Relaxed structures: KPtO6I

In KPtO6I, every K atom was replaced by Na, Rb or Cs. Each began in the structure of KPtO6I, and the atoms and the lattice relaxed within its symmetry.

KPtO6I (P312), relaxed in TM (VASP):
{"group": "P312", "cell": {"a": 5.18, "c": 5.997}, "sites": [["I", "1f", "2/3", "1/3", 0.5], ["K", "1a", 0, 0, 0], ["O", "6l", 0.3735, 0.015, 0.68], ["Pt", "1d", "1/3", "2/3", 0.5]]}

NaPtO6I (P312), relaxed in r2SCAN (VASP):
{"group": "P312", "cell": {"a": 5.172, "c": 5.059}, "sites": [["I", "1f", "2/3", "1/3", 0.5], ["Na", "1a", 0, 0, 0], ["O", "6l", 0.3725, 0.016, 0.7093], ["Pt", "1d", "1/3", "2/3", 0.5]]}

NaPtO6I (P312), relaxed in TM (VASP):
{"group": "P312", "cell": {"a": 5.173, "c": 5.031}, "sites": [["I", "1f", "2/3", "1/3", 0.5], ["Na", "1a", 0, 0, 0], ["O", "6l", 0.3706, 0.0148, 0.7129], ["Pt", "1d", "1/3", "2/3", 0.5]]}

RbPtO6I (P312), relaxed in PBEsol (VASP):
{"group": "P312", "cell": {"a": 5.201, "c": 6.351}, "sites": [["I", "1f", "2/3", "1/3", 0.5], ["O", "6l", 0.3741, 0.011, 0.6692], ["Pt", "1d", "1/3", "2/3", 0.5], ["Rb", "1a", 0, 0, 0]]}

RbPtO6I (P312), relaxed in TM (VASP):
{"group": "P312", "cell": {"a": 5.183, "c": 6.389}, "sites": [["I", "1f", "2/3", "1/3", 0.5], ["O", "6l", 0.374, 0.0151, 0.6692], ["Pt", "1d", "1/3", "2/3", 0.5], ["Rb", "1a", 0, 0, 0]]}

CsPtO6I (P312), relaxed in TM (VASP):
{"group": "P312", "cell": {"a": 5.186, "c": 6.823}, "sites": [["Cs", "1a", 0, 0, 0], ["I", "1f", "2/3", "1/3", 0.5], ["O", "6l", 0.3742, 0.015, 0.6587], ["Pt", "1d", "1/3", "2/3", 0.5]]}

RbPtO6I (P312), held on the lattice of KPtO6I, relaxed in PBEsol (VASP):
{"group": "P312", "cell": {"a": 5.195, "c": 5.996}, "sites": [["I", "1f", "2/3", "1/3", 0.5], ["O", "6l", 0.3753, 0.0111, 0.6785], ["Pt", "1d", "1/3", "2/3", 0.5], ["Rb", "1a", 0, 0, 0]]}

RbPtO6I (P312), held on the lattice of KPtO6I, relaxed in TM (VASP):
{"group": "P312", "cell": {"a": 5.18, "c": 5.997}, "sites": [["I", "1f", "2/3", "1/3", 0.5], ["O", "6l", 0.3758, 0.0151, 0.6795], ["Pt", "1d", "1/3", "2/3", 0.5], ["Rb", "1a", 0, 0, 0]]}
